Relaxed structures from a DFT study of these cases:
- the reaction Pd* + 2 Cl* → Pd vacancy + PdCl2(g) at a top Pd atom (originally bonded to 4 Cl) on α-PdCl2(110)
- the reaction Pd* + 2 Cl* + TMEDA(g) → Pd vacancy + PdCl2(TMEDA)(g) (TMEDA = tetramethylethylenediamine) at a top Pd atom (originally bonded to 4 Cl) on α-PdCl2(110)
- the reaction Pd* + TMEDA(g) → Pd(TMEDA)* (TMEDA = tetramethylethylenediamine) at a top Pd atom (originally bonded to 4 Cl) on α-PdCl2(110)
- the reaction Pd(TMEDA)* + 2 Cl* → Pd vacancy + PdCl2(TMEDA)(g) (TMEDA = tetramethylethylenediamine) at a top Pd atom (originally bonded to 4 Cl) on α-PdCl2(110)
- the vacancy left by removing a top Pd atom (originally bonded to 4 Cl) and 2 Cl on α-PdCl2(110)
- a top Pd atom (originally bonded to 4 Cl) carrying 1 TMEDA (TMEDA = tetramethylethylenediamine) on α-PdCl2(110)
- the etch reaction PdCl2(s) + TMEDA(g) → PdCl2(TMEDA)(g) (TMEDA = tetramethylethylenediamine) of bulk PdCl2 (Pnnm)

They can include metastable forms and reference structures, such as a clean host or a free molecule. Learned potentials proposed many of the starting structures, and made any amorphous part.

A slab (C6Cl48H16N2Pd24), relaxed in r2SCAN+rVV10 with the first 20 atoms held:
96
Lattice="13.2985 0 0 6.4494 11.6299 0 0 0 30" pbc="T T F"
Cl 9.604 1.729 6
Cl 7.892 4.637 6
Cl 6.179 7.544 6
Cl 17.766 10.452 6
Cl 6.134 1.641 6.928
Cl 4.422 4.548 6.93
Cl 16.008 7.456 6.928
Cl 14.296 10.364 6.93
Pd 11.44 0.853 7.105
Pd 3.921 2.296 7.088
Pd 9.727 3.76 7.105
Pd 15.507 5.203 7.088
Pd 8.015 6.668 7.105
Pd 13.795 8.111 7.088
Pd 6.303 9.575 7.104
Pd 12.083 11.018 7.088
Cl 3.413 0.039 7.16
Cl 1.701 2.946 7.162
Cl 13.287 5.854 7.16
Cl 11.575 8.761 7.162
Cl 9.895 5.818 8.142
Cl 11.591 2.898 8.167
Cl 8.16 8.711 8.176
Cl 6.464 11.627 8.155
Cl 6.894 4.057 9.446
Cl 8.54 1.114 9.53
Cl 16.744 9.86 9.478
Cl 5.089 6.925 9.554
Cl 14.96 6.841 10.428
Cl 13.263 9.736 10.449
Cl 5.109 1.024 10.466
Cl 3.391 3.934 10.508
Pd 12.743 7.482 10.547
Pd 10.406 0.257 10.598
Pd 2.891 1.678 10.607
Pd 8.704 3.167 10.589
Pd 14.467 4.581 10.563
Cl 12.242 5.224 10.638
Pd 6.978 6.07 10.593
Pd 5.257 8.975 10.616
Pd 11.049 10.398 10.586
Cl 13.976 2.33 10.712
Cl 10.529 8.146 10.702
Cl 8.837 11.054 10.707
Cl 8.852 5.221 11.644
Cl 10.508 2.266 11.742
Cl 18.717 11.031 11.682
Cl 7.052 8.072 11.765
Cl 5.936 3.419 12.785
Cl 15.722 9.208 12.876
Cl 7.503 0.423 12.955
Cl 3.954 6.236 12.999
Cl 13.68 5.661 13.829
Cl 12.253 8.83 13.944
Cl 4.354 0.271 14.135
Pd 7.553 2.435 14.094
Pd 5.756 5.303 14.119
Pd 11.553 6.568 14.056
Pd 17.416 8.247 14.107
Pd 10.094 9.704 14.084
Cl 7.942 10.615 14.146
Pd 15.732 11.162 14.104
Pd 2.251 1.231 14.242
Cl 13.451 2.223 14.202
Cl 9.421 7.492 14.264
Cl 10.757 4.485 14.444
Cl 3.201 3.24 14.742
Cl 7.497 4.397 15.324
Cl 17.535 10.264 15.267
Cl 9.177 1.433 15.428
Cl 5.689 7.206 15.455
Pd 13.699 4.116 15.593
H 15.209 6.953 15.605
H 16.208 5.631 16.235
H 12.973 7.182 16.21
H 12.142 1.488 16.433
C 15.439 6.359 16.487
H 1.159 1.187 16.632
N 14.215 5.649 16.93
H 11.353 2.966 16.998
C 13.131 6.632 17.135
C 12.124 2.231 17.226
N 13.441 2.905 17.288
H 15.791 7.017 17.29
H 2.185 2.364 17.445
H 12.201 6.13 17.394
C 1.205 1.893 17.459
H 13.417 7.332 17.929
H 15.491 4.445 18.061
H 11.916 1.744 18.186
C 14.512 4.911 18.184
H 1.048 1.36 18.404
C 13.453 3.868 18.42
H 12.466 4.327 18.472
H 14.573 5.614 19.023
H 13.624 3.333 19.361

A slab (C6Cl48H16N2Pd24), relaxed in r2SCAN+rVV10 with the first 20 atoms held:
96
Lattice="13.2985 0 0 6.4494 11.6299 0 0 0 30" pbc="T T F"
Cl 9.604 1.729 6
Cl 7.892 4.637 6
Cl 6.179 7.544 6
Cl 17.766 10.452 6
Cl 6.134 1.641 6.928
Cl 4.422 4.548 6.93
Cl 16.008 7.456 6.928
Cl 14.296 10.364 6.93
Pd 11.44 0.853 7.105
Pd 3.921 2.296 7.088
Pd 9.727 3.76 7.105
Pd 15.507 5.203 7.088
Pd 8.015 6.668 7.105
Pd 13.795 8.111 7.088
Pd 6.303 9.575 7.104
Pd 12.083 11.018 7.088
Cl 3.413 0.039 7.16
Cl 1.701 2.946 7.162
Cl 13.287 5.854 7.16
Cl 11.575 8.761 7.162
Cl 8.182 8.724 8.148
Cl 11.601 2.905 8.153
Cl 9.875 5.805 8.171
Cl 6.46 11.625 8.161
Cl 5.161 6.911 9.444
Cl 8.562 1.105 9.482
Cl 6.802 3.984 9.538
Cl 16.7 9.821 9.495
Cl 14.981 6.865 10.394
Cl 13.261 9.772 10.442
Cl 5.101 1.04 10.493
Cl 3.394 3.952 10.483
Pd 12.762 7.513 10.548
Pd 5.28 8.956 10.539
Pd 10.411 0.235 10.573
Pd 2.884 1.7 10.633
Pd 8.683 3.132 10.59
Pd 14.476 4.606 10.574
Pd 6.982 6.041 10.576
Pd 11.042 10.418 10.597
Cl 13.972 2.359 10.73
Cl 12.257 5.259 10.659
Cl 10.546 8.157 10.717
Cl 8.832 11.074 10.77
Cl 7.153 8.104 11.611
Cl 10.546 2.281 11.658
Cl 8.795 5.153 11.725
Cl 18.692 10.964 11.664
Cl 4.143 6.37 12.841
Cl 7.517 0.541 12.938
Cl 15.655 9.266 12.943
Cl 5.692 3.371 13.05
Cl 13.975 6.476 13.753
Pd 11.737 7.043 13.936
Pd 17.496 8.37 14.012
Cl 12.174 9.318 13.985
Cl 3.913 0.496 14.141
Pd 1.633 1.083 14.133
Cl 12.711 1.52 14.093
Pd 7.559 2.527 14.105
Pd 5.866 5.431 14.063
Pd 9.918 9.866 14.117
Pd 15.759 11.267 14.077
Cl 2.127 3.3 14.165
Cl 11.462 4.755 14.202
Cl 9.508 7.574 14.238
Cl 7.69 10.409 14.264
Cl 6.011 7.473 15.149
Cl 9.378 1.642 15.247
Cl 7.563 4.493 15.343
Cl 17.453 10.277 15.322
H 16.279 6.365 15.372
Pd 13.322 5.179 15.564
H 14.606 7.895 16.017
H 3.09 4.756 16.096
C 16.188 5.806 16.299
H 12.613 2.279 16.409
H 10.709 3.636 16.598
N 14.81 5.959 16.814
H 3.6 6.207 17.031
C 14.524 7.404 16.984
H 14.159 2.749 17.086
C 13.084 2.793 17.245
N 12.623 4.2 17.262
H 10.794 5.254 17.312
C 11.151 4.229 17.393
H 13.515 7.552 17.365
H 15.255 7.839 17.676
H 15.24 4.301 18.007
C 14.68 5.231 18.102
H 12.817 2.311 18.193
H 10.869 3.806 18.365
C 13.229 4.954 18.389
H 12.667 5.882 18.499
H 15.137 5.817 18.908
H 13.116 4.379 19.317

A slab (C6Cl48H16N2Pd24), relaxed in r2SCAN+rVV10 with the first 20 atoms held:
96
Lattice="13.2985 0 0 6.4494 11.6299 0 0 0 30" pbc="T T F"
Cl 9.604 1.729 6
Cl 7.892 4.637 6
Cl 6.179 7.544 6
Cl 17.766 10.452 6
Cl 6.134 1.641 6.928
Cl 4.422 4.548 6.93
Cl 16.008 7.456 6.928
Cl 14.296 10.364 6.93
Pd 11.44 0.853 7.105
Pd 3.921 2.296 7.088
Pd 9.727 3.76 7.105
Pd 15.507 5.203 7.088
Pd 8.015 6.668 7.105
Pd 13.795 8.111 7.088
Pd 6.303 9.575 7.104
Pd 12.083 11.018 7.088
Cl 3.413 0.039 7.16
Cl 1.701 2.946 7.162
Cl 13.287 5.854 7.16
Cl 11.575 8.761 7.162
Cl 11.593 2.901 8.165
Cl 9.891 5.815 8.15
Cl 8.163 8.712 8.171
Cl 6.465 11.628 8.153
Cl 8.525 1.09 9.497
Cl 6.85 4.026 9.454
Cl 5.083 6.897 9.54
Cl 16.722 9.827 9.465
Cl 5.108 1.041 10.438
Cl 3.405 3.947 10.445
Cl 14.985 6.866 10.443
Cl 13.269 9.767 10.453
Pd 10.393 0.233 10.561
Pd 2.892 1.697 10.59
Pd 8.683 3.142 10.557
Pd 14.49 4.609 10.6
Pd 6.968 6.048 10.577
Pd 12.77 7.51 10.599
Pd 5.255 8.955 10.581
Pd 11.053 10.417 10.586
Cl 13.98 2.357 10.727
Cl 12.273 5.256 10.713
Cl 10.55 8.163 10.721
Cl 8.836 11.068 10.706
Cl 8.856 5.195 11.615
Cl 18.714 11.015 11.631
Cl 10.522 2.266 11.658
Cl 7.068 8.064 11.712
Cl 5.844 3.409 12.873
Cl 15.684 9.263 12.897
Cl 7.471 0.478 12.994
Cl 3.951 6.246 13.032
Cl 4.074 0.416 13.975
Pd 1.862 1.14 14
Pd 7.624 2.529 14.031
Cl 2.509 3.304 14.017
Pd 5.843 5.401 14.041
Cl 13.986 6.366 14.04
Pd 11.781 6.849 14.035
Cl 12.23 9.131 14.031
Cl 11.293 4.589 14.103
Pd 17.429 8.3 14.06
Pd 10.011 9.791 14.055
Pd 15.777 11.249 14.051
Cl 12.95 1.801 14.157
Cl 9.514 7.524 14.188
Cl 7.79 10.465 14.179
Cl 7.705 4.562 15.138
Cl 17.587 10.332 15.175
Cl 9.394 1.62 15.258
Cl 5.853 7.356 15.29
Pd 12.483 3.447 15.739
H 1.651 1.313 16.336
H 10.368 5.897 16.282
H 12.613 6.539 16.448
H 12.773 0.493 16.548
H 2.072 2.942 16.871
H 9.799 4.385 17.006
C 1.526 2.04 17.139
C 10.461 5.238 17.139
N 13.39 2.35 17.308
N 11.855 4.761 17.264
H 13.801 5.613 17.349
C 12.76 5.928 17.338
C 12.64 1.081 17.452
H 11.577 1.281 17.58
H 10.187 5.784 18.05
H 1.912 1.614 18.073
H 12.528 6.515 18.235
H 13.023 0.524 18.316
H 11.099 3.239 18.474
C 13.245 3.191 18.523
C 11.941 3.932 18.491
H 14.082 3.889 18.541
H 13.32 2.56 19.416
H 11.833 4.572 19.376

A slab (C6Cl48H16N2Pd24), relaxed in r2SCAN+rVV10 with the first 20 atoms held:
96
Lattice="13.2985 0 0 6.4494 11.6299 0 0 0 30" pbc="T T F"
Cl 9.604 1.729 6
Cl 7.892 4.637 6
Cl 6.179 7.544 6
Cl 17.766 10.452 6
Cl 6.134 1.641 6.928
Cl 4.422 4.548 6.93
Cl 16.008 7.456 6.928
Cl 14.296 10.364 6.93
Pd 11.44 0.853 7.105
Pd 3.921 2.296 7.088
Pd 9.727 3.76 7.105
Pd 15.507 5.203 7.088
Pd 8.015 6.668 7.105
Pd 13.795 8.111 7.088
Pd 6.303 9.575 7.104
Pd 12.083 11.018 7.088
Cl 3.413 0.039 7.16
Cl 1.701 2.946 7.162
Cl 13.287 5.854 7.16
Cl 11.575 8.761 7.162
Cl 11.588 2.897 8.17
Cl 9.884 5.811 8.16
Cl 8.159 8.71 8.178
Cl 6.459 11.623 8.162
Cl 8.563 1.119 9.546
Cl 6.878 4.046 9.508
Cl 16.749 9.861 9.514
Cl 5.126 6.934 9.557
Cl 5.083 1.019 10.417
Cl 3.373 3.924 10.36
Cl 14.954 6.835 10.412
Cl 13.242 9.737 10.406
Pd 10.416 0.255 10.635
Pd 2.866 1.675 10.584
Pd 8.704 3.16 10.629
Pd 14.456 4.574 10.553
Pd 6.982 6.068 10.636
Pd 12.736 7.482 10.557
Pd 5.271 8.978 10.641
Pd 11.026 10.396 10.58
Cl 13.949 2.327 10.709
Cl 12.237 5.227 10.697
Cl 10.521 8.14 10.733
Cl 8.816 11.05 10.773
Cl 8.842 5.204 11.714
Cl 18.714 11.019 11.73
Cl 10.525 2.277 11.76
Cl 7.083 8.086 11.775
Cl 7.433 0.406 12.923
Cl 5.797 3.357 12.869
Cl 15.647 9.142 12.87
Cl 3.997 6.207 12.953
Cl 2.421 3.323 13.757
Cl 13.786 6.145 13.812
Cl 4.05 0.464 13.924
Cl 12.187 9.183 13.917
Pd 7.549 2.427 14.029
Pd 11.615 6.942 13.981
Pd 17.429 8.245 14.028
Pd 15.714 11.144 14.01
Pd 5.821 5.329 14.058
Pd 1.834 1.182 14.213
Pd 9.97 9.871 14.16
Cl 11.104 4.71 14.313
Cl 9.442 7.62 14.4
Cl 7.793 10.53 14.515
Cl 13.012 1.81 14.742
Cl 7.614 4.423 15.226
Cl 17.516 10.256 15.168
Cl 9.261 1.46 15.257
Cl 5.828 7.293 15.3
H 15.991 6.097 15.555
Pd 12.988 4.968 15.67
H 2.635 3.86 16.076
H 14.947 7.284 16.359
C 15.521 6.369 16.497
H 10.513 3.208 16.666
H 10.24 5.542 16.754
N 14.626 5.27 16.919
C 15.423 4.024 17.023
H 11.999 2.422 17.201
H 14.779 3.166 17.198
H 16.296 6.52 17.257
C 11.278 3.203 17.437
N 11.948 4.516 17.44
C 10.929 5.582 17.594
H 11.404 6.561 17.609
H 2.851 4.132 17.838
H 13.569 6.606 18.13
C 13.998 5.606 18.22
H 10.812 3.025 18.413
C 12.938 4.585 18.545
H 10.38 5.421 18.53
H 13.38 3.597 18.658
H 14.765 5.635 19.004
H 12.428 4.831 19.483

A molecule (C6Cl2H16N2Pd), relaxed in r2SCAN+rVV10:
27
C6Cl2H16N2Pd
Pd -0.403 1.326 -0.711
Cl -2.331 2.528 -0.83
Cl 0.707 2.809 -2.031
N -1.35 -0.155 0.454
C -1.595 0.391 1.804
C -2.632 -0.619 -0.111
C -0.393 -1.287 0.487
C 1.022 -0.785 0.622
N 1.344 0.173 -0.464
C 1.636 -0.522 -1.733
C 2.525 0.969 -0.075
H -2.056 -0.374 2.441
H -0.661 0.724 2.251
H -2.257 1.248 1.704
H -2.469 -0.968 -1.129
H -3.324 0.218 -0.137
H -3.034 -1.435 0.502
H -0.513 -1.84 -0.445
H -0.641 -1.97 1.31
H 1.732 -1.622 0.614
H 1.15 -0.256 1.567
H 1.806 0.233 -2.497
H 2.524 -1.156 -1.62
H 0.787 -1.133 -2.031
H 3.378 0.303 0.106
H 2.749 1.67 -0.874
H 2.296 1.531 0.828

A molecule (C6Cl2H16N2Pd, net moment 2 μB), relaxed in r2SCAN+rVV10:
27
C6Cl2H16N2Pd
Pd 1.136 1.233 -0.5
Cl -0.334 2.969 -1.104
Cl 3.177 0.113 -0.148
N 0.026 -0.485 -1.415
C 0.926 -1.308 -2.236
C -1.107 -0.029 -2.233
C -0.422 -1.23 -0.223
C -0.969 -0.302 0.843
N 0.077 0.597 1.37
C -0.525 1.754 2.048
C 0.98 -0.102 2.295
H 1.268 -0.717 -3.084
H 1.789 -1.601 -1.645
H 0.392 -2.192 -2.609
H -1.65 -0.898 -2.627
H -1.772 0.601 -1.651
H -0.73 0.573 -3.056
H -1.19 -1.962 -0.508
H 0.439 -1.78 0.156
H -1.759 0.327 0.432
H -1.402 -0.891 1.662
H 0.271 2.414 2.389
H -1.11 1.421 2.915
H -1.152 2.299 1.347
H 1.451 -0.948 1.806
H 0.419 -0.433 3.178
H 1.773 0.579 2.597
